Relaxed surfaces of PtV5F24 (P-1)

Miller indices refer to the conventional cell with roughly a = 7.2 Å, b = 11.1 Å, c = 5.4 Å, alpha = 105.0°, beta = 112.8°, gamma = 104.1°. A slab's termination, or an adsorbate's site, needn't be the most stable one. Unless it was free, the lattice is the bulk crystal's, which may come from another functional.

A (001) slab (72 F, 3 Pt and 15 V atoms, net moment 3 μB), relaxed in r2SCAN+rVV10:
90
Lattice="7.2373 0 0 -2.6809 10.8003 0 0 0 27.2336" pbc="T T F"
F 1.726 9.269 7.29
F 5.775 0.934 7.45
F 1.313 1.989 7.407
F 2.465 4.689 7.386
F 5.249 5.522 7.391
F -0.912 8.237 7.4
F 2.76 6.978 8.386
F 4.262 9.294 8.432
F 3.66 2.017 8.486
F 6.014 3.35 8.475
F 0.333 5.616 8.495
F -0.586 10.566 8.478
V 1.85 1.596 8.996
V 5.47 1.612 8.996
V 2.142 5.198 9
V 5.758 5.217 9.007
V -1.154 8.802 9.004
Pt 2.453 8.809 9
F 0.042 1.204 9.511
F 1.6 3.448 9.511
F 3.95 4.794 9.502
F -1.739 7.038 9.501
F 0.636 8.312 9.55
F 2.149 10.638 9.609
F 2.391 1.222 10.593
F 5.133 2.124 10.612
F -0.929 4.759 10.576
F 1.839 5.858 10.561
F -1.5 9.437 10.565
F 3.184 8.339 10.717
F -0.372 7.253 11.898
F 6.428 0.027 12.031
F 0.37 2.681 12.014
F 3.13 3.556 12.02
F 4.28 6.178 12.042
F 0.958 9.742 12.043
F 0.663 4.962 13.024
F 1.544 0.014 13.109
F 3.903 1.351 13.101
F 5.461 3.611 13.13
F 2.166 7.282 13.059
F 4.559 8.557 13.103
V 0.026 3.184 13.631
V 3.645 3.213 13.633
Pt 0.353 6.797 13.617
V 3.971 6.797 13.617
V 0.679 10.409 13.603
V 4.297 10.38 13.601
F 6.721 1.441 14.133
F 1.842 2.779 14.124
F 3.383 5.036 14.13
F 2.481 9.982 14.103
F -1.461 6.311 14.175
F 0.043 8.631 14.209
F 3.016 0.112 15.22
F 4.195 2.766 15.203
F -0.253 3.851 15.191
F 3.662 7.415 15.192
F -2.425 10.037 15.214
F 1.077 6.34 15.335
F 4.758 5.254 16.517
F 5.491 0.669 16.621
F 0.995 1.57 16.64
F 2.205 4.156 16.669
F -1.134 7.735 16.673
F 1.634 8.834 16.657
F 5.794 2.955 17.625
F 3.344 1.589 17.723
F 0.069 5.281 17.683
F 2.444 6.555 17.733
F 3.992 8.799 17.731
F -0.895 10.145 17.723
V 1.536 1.197 18.238
V 5.153 1.181 18.238
V 1.859 4.791 18.23
Pt 5.489 4.784 18.233
V -1.437 8.395 18.233
V 2.185 8.376 18.226
F 6.963 0.776 18.747
F 0.372 7.977 18.739
F 1.291 3.027 18.755
F 3.681 4.299 18.801
F 5.182 6.615 18.847
F 1.928 10.243 18.759
F 2.073 0.803 19.827
F 4.848 1.859 19.784
F 1.618 5.356 19.834
F 2.693 8.071 19.843
F -1.76 8.904 19.847
F -1.021 4.324 19.944

A (001) slab (120 F, 5 Pt and 25 V atoms, net moment 5 μB), relaxed in r2SCAN+rVV10 with the first 54 atoms held:
150
Lattice="7.2373 0 0 -2.6809 10.8003 0 0 0 36.4646" pbc="T T F"
F 6.718 1.439 14.132
F 1.838 2.775 14.122
F 3.382 5.037 14.131
F 2.485 9.981 14.1
F -1.461 6.308 14.171
F 0.04 8.633 14.203
F 3.03 0.109 15.223
F 4.183 2.768 15.209
F -0.262 3.845 15.192
F 3.667 7.414 15.193
F -2.419 10.036 15.211
F 1.073 6.346 15.338
F 4.768 5.245 16.511
F 5.491 0.681 16.627
F 1.022 1.555 16.638
F 1.658 8.823 16.641
F 2.174 4.177 16.656
F -1.135 7.746 16.657
F 5.8 2.958 17.646
F 3.356 1.61 17.749
F 0.064 5.283 17.678
F 2.458 6.554 17.718
F 4.003 8.816 17.727
F -0.878 10.152 17.717
V 1.543 1.211 18.249
V 5.161 1.181 18.247
V 1.869 4.795 18.232
Pt 5.488 4.795 18.232
V -1.423 8.408 18.217
V 2.196 8.378 18.216
F 6.973 0.773 18.738
F 1.28 3.035 18.747
F 0.383 7.98 18.716
F 1.935 10.238 18.748
F 3.674 4.306 18.787
F 5.175 6.631 18.819
F 2.081 0.766 19.824
F 4.874 1.843 19.808
F 1.565 5.412 19.809
F 2.716 8.034 19.827
F -1.753 8.908 19.838
F -1.029 4.344 19.954
F 2.666 3.243 21.126
F 0.709 9.48 21.242
F 0.072 2.175 21.271
F 4 5.744 21.272
F -0.444 6.821 21.256
F 3.477 10.354 21.253
F 3.699 0.956 22.261
F 5.2 3.281 22.293
F 0.357 4.553 22.333
F 1.901 6.814 22.343
F 4.258 8.15 22.332
F -1.427 10.408 22.364
F 1.727 9.266 7.289
F 5.773 0.934 7.448
F 1.312 1.99 7.406
F 2.464 4.689 7.386
F 5.249 5.522 7.39
F -0.911 8.234 7.4
F 2.762 6.977 8.388
F 4.262 9.294 8.433
F 3.659 2.016 8.485
F 6.014 3.349 8.474
F 0.333 5.616 8.495
F -0.586 10.565 8.478
V 1.849 1.595 8.994
V 5.469 1.611 8.995
V 2.142 5.197 9
V 5.758 5.216 9.006
V -1.154 8.801 9.003
Pt 2.454 8.808 9
F 0.041 1.203 9.509
F 1.598 3.447 9.51
F 3.95 4.792 9.501
F -1.739 7.038 9.501
F 0.637 8.311 9.549
F 2.148 10.638 9.607
F 2.39 1.224 10.593
F 5.13 2.123 10.611
F -0.93 4.759 10.576
F 1.84 5.856 10.561
F -1.497 9.434 10.565
F 3.184 8.34 10.717
F -0.369 7.249 11.896
F 6.435 0.026 12.028
F 0.362 2.681 12.013
F 3.124 3.557 12.022
F 4.279 6.177 12.042
F 0.964 9.745 12.041
F 0.664 4.96 13.029
F 1.548 0.017 13.111
F 3.905 1.353 13.102
F 5.458 3.611 13.133
F 2.166 7.284 13.061
F 4.561 8.556 13.102
V 0.024 3.183 13.631
V 3.643 3.213 13.634
Pt 0.352 6.797 13.617
V 3.971 6.797 13.616
V 0.68 10.41 13.602
V 4.299 10.38 13.6
V -0.232 2.792 22.848
Pt 3.386 2.793 22.848
V 0.095 6.376 22.831
V 3.714 6.406 22.833
V 0.377 9.98 22.862
V 3.996 10.009 22.865
F 5.518 5.979 23.332
F 6.415 1.033 23.362
F 1.572 2.305 23.403
F 3.075 4.629 23.436
F -0.166 8.236 23.362
F 2.19 9.572 23.354
F -0.54 3.412 24.423
F 0.614 6.032 24.443
F 4.54 9.563 24.437
F 0.094 10.644 24.423
F 3.377 6.908 24.452
F 4.107 2.34 24.569
F 0.555 1.25 25.747
F 5.235 0.155 25.899
F 1.898 3.733 25.904
F 4.669 4.83 25.889
F -1.392 7.466 25.854
F 1.349 8.366 25.872
F 3.102 1.279 26.915
F -1.09 9.752 26.857
F 5.478 2.552 26.964
F -0.212 4.798 26.963
F 2.14 6.142 26.955
F 3.698 8.386 26.955
Pt 1.285 0.781 27.464
V 4.893 0.789 27.461
V 1.597 4.392 27.465
V 5.218 4.373 27.458
V -1.731 7.978 27.47
V 1.89 7.994 27.47
F 6.714 0.296 28.032
F 3.405 3.973 27.969
F 4.962 6.24 27.991
F 0.079 7.573 27.98
F 1.643 9.824 27.987
F 0.976 2.612 28.077
F -2.035 8.656 29.017
F 4.65 1.355 29.065
F 5.727 4.067 29.074
F 1.274 4.901 29.079
F 2.427 7.6 29.059
F 2.011 0.323 29.176
